Relaxed structures from a DFT study of OsO4 adsorbed on bare Cu(111)

They can include metastable forms and reference structures, such as a clean host or a free molecule. Learned potentials proposed many of the starting structures, and made any amorphous part.

A slab (64 Cu, 4 O and 1 Os atoms), relaxed in r2SCAN+rVV10 with the first 32 atoms held:
69
Lattice="10.07 0 0 -5.035 8.7209 0 0 0 23" pbc="T T F"
Cu 0 1.454 5
Cu 2.518 1.454 5
Cu 5.035 1.454 5
Cu 7.553 1.454 5
Cu -1.259 3.634 5
Cu 1.259 3.634 5
Cu 3.776 3.634 5
Cu 6.294 3.634 5
Cu -2.518 5.814 5
Cu 0 5.814 5
Cu 2.518 5.814 5
Cu 5.035 5.814 5
Cu -3.776 7.994 5
Cu -1.259 7.994 5
Cu 1.259 7.994 5
Cu 3.776 7.994 5
Cu 1.259 0.727 7.056
Cu 3.776 0.727 7.056
Cu 6.294 0.727 7.056
Cu 8.811 0.727 7.056
Cu 0 2.907 7.056
Cu 2.518 2.907 7.056
Cu 5.035 2.907 7.056
Cu 7.553 2.907 7.056
Cu -1.259 5.087 7.056
Cu 1.259 5.087 7.056
Cu 3.776 5.087 7.056
Cu 6.294 5.087 7.056
Cu -2.518 7.267 7.056
Cu 0 7.267 7.056
Cu 2.518 7.267 7.056
Cu 5.035 7.267 7.056
Cu 2.483 0.018 9.069
Cu 5.013 0.017 9.088
Cu 7.518 0.013 9.098
Cu 10.04 0.022 9.083
Cu 1.226 2.205 9.082
Cu 3.767 2.175 9.129
Cu 6.252 2.185 9.12
Cu 8.777 2.205 9.078
Cu -0.029 4.397 9.113
Cu 2.493 4.376 9.094
Cu 5.01 4.374 9.094
Cu 7.521 4.398 9.125
Cu -1.285 6.541 9.136
Cu 6.284 6.55 9.122
Cu 1.223 6.564 9.116
Cu 3.754 6.558 9.088
Cu -1.361 8.082 11.035
Cu -0.042 1.485 11.122
Cu 2.442 1.507 11.109
Cu 7.551 1.497 11.109
Cu -1.292 3.632 11.111
Cu 1.241 3.638 11.116
Cu 3.748 3.648 11.13
Cu 6.246 3.638 11.12
Cu 2.526 5.825 11.117
Cu 4.989 5.827 11.114
Cu -3.844 8.049 11.11
Cu 1.299 8.027 11.141
Cu 3.762 8.019 11.112
Cu -2.59 5.815 11.246
Cu 0.022 5.787 11.194
Cu 5.002 1.483 11.262
O 0.086 8.612 12.581
O 0.209 6.052 13.119
O -2.478 6.249 13.191
Os -1.059 7.285 13.412
O -1.405 8.25 14.768

A slab (64 Cu, 4 O and 1 Os atoms), relaxed in r2SCAN+rVV10 with the first 32 atoms held:
69
Lattice="10.07 0 0 -5.035 8.7209 0 0 0 23" pbc="T T F"
Cu 0 1.454 5
Cu 2.518 1.454 5
Cu 5.035 1.454 5
Cu 7.553 1.454 5
Cu -1.259 3.634 5
Cu 1.259 3.634 5
Cu 3.776 3.634 5
Cu 6.294 3.634 5
Cu -2.518 5.814 5
Cu 0 5.814 5
Cu 2.518 5.814 5
Cu 5.035 5.814 5
Cu -3.776 7.994 5
Cu -1.259 7.994 5
Cu 1.259 7.994 5
Cu 3.776 7.994 5
Cu 1.259 0.727 7.056
Cu 3.776 0.727 7.056
Cu 6.294 0.727 7.056
Cu 8.811 0.727 7.056
Cu 0 2.907 7.056
Cu 2.518 2.907 7.056
Cu 5.035 2.907 7.056
Cu 7.553 2.907 7.056
Cu -1.259 5.087 7.056
Cu 1.259 5.087 7.056
Cu 3.776 5.087 7.056
Cu 6.294 5.087 7.056
Cu -2.518 7.267 7.056
Cu 0 7.267 7.056
Cu 2.518 7.267 7.056
Cu 5.035 7.267 7.056
Cu 2.509 0.015 9.121
Cu 7.51 0.011 9.11
Cu 10.045 0.024 9.079
Cu 1.23 2.224 9.128
Cu 3.75 2.192 9.088
Cu 6.263 2.192 9.093
Cu 8.782 2.19 9.083
Cu -0.022 4.364 9.083
Cu 2.481 4.378 9.114
Cu 5.006 4.379 9.091
Cu 7.528 4.38 9.091
Cu -1.298 6.575 9.092
Cu 1.235 6.561 9.103
Cu 3.734 6.555 9.109
Cu 6.265 6.568 9.085
Cu -0.029 8.712 9.157
Cu -0.135 5.787 11.017
Cu -0.037 1.482 11.119
Cu 2.478 1.504 11.121
Cu 5 1.502 11.12
Cu 7.523 1.496 11.112
Cu -1.331 3.622 11.102
Cu 3.775 3.638 11.107
Cu 6.256 3.653 11.131
Cu -2.599 5.816 11.108
Cu 2.572 5.844 11.146
Cu 5.02 5.835 11.114
Cu -3.83 8.027 11.109
Cu 3.783 8.039 11.113
Cu 1.282 8.051 11.196
Cu 1.205 3.644 11.255
Cu -1.341 8.043 11.258
O 1.377 5.2 12.555
O 1.482 7.751 13.118
O -1.205 7.562 13.188
Os 0.211 6.517 13.394
O -0.151 5.515 14.719

A slab (64 Cu, 4 O and 1 Os atoms), relaxed in r2SCAN+rVV10 with the first 32 atoms held:
69
Lattice="10.07 0 0 -5.035 8.7209 0 0 0 23" pbc="T T F"
Cu 0 1.454 5
Cu 2.518 1.454 5
Cu 5.035 1.454 5
Cu 7.553 1.454 5
Cu -1.259 3.634 5
Cu 1.259 3.634 5
Cu 3.776 3.634 5
Cu 6.294 3.634 5
Cu -2.518 5.814 5
Cu 0 5.814 5
Cu 2.518 5.814 5
Cu 5.035 5.814 5
Cu -3.776 7.994 5
Cu -1.259 7.994 5
Cu 1.259 7.994 5
Cu 3.776 7.994 5
Cu 1.259 0.727 7.056
Cu 3.776 0.727 7.056
Cu 6.294 0.727 7.056
Cu 8.811 0.727 7.056
Cu 0 2.907 7.056
Cu 2.518 2.907 7.056
Cu 5.035 2.907 7.056
Cu 7.553 2.907 7.056
Cu -1.259 5.087 7.056
Cu 1.259 5.087 7.056
Cu 3.776 5.087 7.056
Cu 6.294 5.087 7.056
Cu -2.518 7.267 7.056
Cu 0 7.267 7.056
Cu 2.518 7.267 7.056
Cu 5.035 7.267 7.056
Cu 2.497 0.011 9.111
Cu 5.005 0.013 9.116
Cu 7.509 0.017 9.113
Cu 10.034 0.011 9.085
Cu 1.228 2.187 9.079
Cu 3.742 2.2 9.088
Cu 6.27 2.201 9.088
Cu 8.779 2.208 9.115
Cu -2.529 4.389 9.128
Cu -0.029 4.356 9.069
Cu 2.488 4.395 9.112
Cu 5.01 4.383 9.09
Cu 3.73 6.549 9.125
Cu 6.273 6.549 9.116
Cu -1.304 6.576 9.081
Cu 1.247 6.572 9.101
Cu -0.03 5.811 10.948
Cu -0.034 1.459 11.128
Cu 2.478 1.48 11.116
Cu 5.002 1.529 11.1
Cu 7.522 1.496 11.121
Cu 1.252 3.597 11.086
Cu 3.761 3.648 11.117
Cu 6.248 3.658 11.112
Cu 5.001 5.837 11.127
Cu -3.838 8.027 11.131
Cu 3.74 8.019 11.129
Cu -1.283 3.612 11.207
Cu -2.584 5.862 11.204
Cu -1.334 8.06 11.181
Cu 1.248 8.082 11.186
Cu 2.499 5.818 11.255
O -1.158 5.226 12.596
O -0.08 7.585 12.675
O 1.681 5.42 13.076
Os 0.131 6.044 13.699
O -0.194 6.197 15.35

A slab (64 Cu, 4 O and 1 Os atoms), relaxed in rev-vdW-DF2 with the first 32 atoms held:
69
Lattice="10.204 0 0 -5.102 8.8369 0 0 0 23.3059" pbc="T T F"
Cu 0 1.473 5.066
Cu 2.551 1.473 5.066
Cu 5.102 1.473 5.066
Cu 7.653 1.473 5.066
Cu -1.276 3.682 5.066
Cu 1.276 3.682 5.066
Cu 3.826 3.682 5.066
Cu 6.378 3.682 5.066
Cu -2.551 5.891 5.066
Cu 0 5.891 5.066
Cu 2.551 5.891 5.066
Cu 5.102 5.891 5.066
Cu -3.826 8.1 5.066
Cu -1.276 8.1 5.066
Cu 1.276 8.1 5.066
Cu 3.826 8.1 5.066
Cu 1.276 0.737 7.15
Cu 3.826 0.737 7.15
Cu 6.378 0.737 7.15
Cu 8.928 0.737 7.15
Cu 0 2.946 7.15
Cu 2.551 2.946 7.15
Cu 5.102 2.946 7.15
Cu 7.653 2.946 7.15
Cu -1.276 5.155 7.15
Cu 1.276 5.155 7.15
Cu 3.826 5.155 7.15
Cu 6.378 5.155 7.15
Cu -2.551 7.364 7.15
Cu 0 7.364 7.15
Cu 2.552 7.364 7.15
Cu 5.102 7.364 7.15
Cu 2.534 0.012 9.23
Cu 5.077 0.001 9.239
Cu 7.616 0.014 9.229
Cu 10.176 0.015 9.205
Cu 1.249 2.234 9.23
Cu 3.796 2.221 9.204
Cu 6.356 2.221 9.208
Cu 8.898 2.233 9.229
Cu -0.027 4.406 9.201
Cu 2.517 4.438 9.234
Cu 5.077 4.438 9.204
Cu 7.64 4.439 9.239
Cu 3.792 6.638 9.23
Cu 6.358 6.636 9.23
Cu -1.324 6.655 9.2
Cu 1.273 6.656 9.201
Cu -0.036 5.911 11.072
Cu 5.071 1.521 11.249
Cu 6.32 3.684 11.249
Cu -0.033 1.478 11.279
Cu 2.52 1.492 11.268
Cu 7.619 1.492 11.267
Cu -1.325 3.65 11.337
Cu 1.264 3.653 11.335
Cu 3.824 3.683 11.251
Cu -2.634 5.917 11.341
Cu 2.57 5.915 11.335
Cu 5.07 5.908 11.268
Cu -3.873 8.127 11.278
Cu 3.805 8.126 11.279
Cu -1.339 8.158 11.341
Cu 1.278 8.158 11.337
O -1.377 5.113 12.834
O -0.015 7.474 12.836
O 1.371 5.099 12.852
Os -0.004 5.894 13.828
O 0.016 5.881 15.529

A slab (64 Cu, 4 O and 1 Os atoms), relaxed in vdW-DF2 with the first 32 atoms held:
69
Lattice="10.6168 0 0 -5.3084 9.1944 0 0 0 24.2489" pbc="T T F"
Cu 0 1.533 5.271
Cu 2.655 1.533 5.271
Cu 5.308 1.533 5.271
Cu 7.963 1.533 5.271
Cu -1.327 3.831 5.271
Cu 1.327 3.831 5.271
Cu 3.981 3.831 5.271
Cu 6.636 3.831 5.271
Cu -2.655 6.13 5.271
Cu 0 6.13 5.271
Cu 2.655 6.13 5.271
Cu 5.308 6.13 5.271
Cu -3.981 8.428 5.271
Cu -1.327 8.428 5.271
Cu 1.327 8.428 5.271
Cu 3.981 8.428 5.271
Cu 1.327 0.766 7.439
Cu 3.981 0.766 7.439
Cu 6.636 0.766 7.439
Cu 9.289 0.766 7.439
Cu 0 3.065 7.439
Cu 2.655 3.065 7.439
Cu 5.308 3.065 7.439
Cu 7.963 3.065 7.439
Cu -1.327 5.363 7.439
Cu 1.327 5.363 7.439
Cu 3.981 5.363 7.439
Cu 6.636 5.363 7.439
Cu -2.655 7.662 7.439
Cu 0 7.662 7.439
Cu 2.655 7.662 7.439
Cu 5.308 7.662 7.439
Cu 2.651 0.008 9.604
Cu 7.934 0.008 9.607
Cu 10.599 0.01 9.57
Cu 1.314 2.317 9.606
Cu 3.962 2.303 9.57
Cu 6.627 2.303 9.575
Cu 9.268 2.318 9.607
Cu -2.652 4.613 9.626
Cu -0.015 4.56 9.557
Cu 2.626 4.613 9.618
Cu 5.295 4.611 9.57
Cu -1.38 6.926 9.554
Cu 1.351 6.927 9.558
Cu 3.958 6.897 9.606
Cu 6.627 6.894 9.604
Cu -0.013 9.185 9.626
Cu -0.027 6.144 11.432
Cu -0.016 1.519 11.745
Cu 2.643 1.54 11.732
Cu 7.946 1.542 11.731
Cu 5.295 1.577 11.707
Cu 4.005 3.817 11.706
Cu 6.59 3.82 11.707
Cu 5.296 6.135 11.732
Cu -4.016 8.448 11.743
Cu 3.984 8.448 11.745
Cu -1.364 3.756 11.825
Cu 1.337 3.753 11.818
Cu -2.749 6.159 11.824
Cu 2.726 6.159 11.818
Cu -1.4 8.495 11.824
Cu 1.374 8.497 11.825
O -1.377 5.314 13.32
O 1.425 5.306 13.312
O 0.017 7.732 13.322
Os 0.027 6.114 14.312
O 0.075 6.086 16.036

The free adsorbate (4 O and 1 Os atoms), relaxed in rev-vdW-DF2:
5
pbc="F F F"
Os 0 0 0
O 1.373 -0.833 -0.592
O 0.37 1.662 0.169
O -0.446 -0.643 1.523
O -1.298 -0.186 -1.1

The free adsorbate (4 O and 1 Os atoms), relaxed in vdW-DF2:
5
pbc="F F F"
Os 0 0 0
O 1.392 -0.845 -0.6
O 0.375 1.685 0.171
O -0.452 -0.652 1.543
O -1.316 -0.189 -1.115
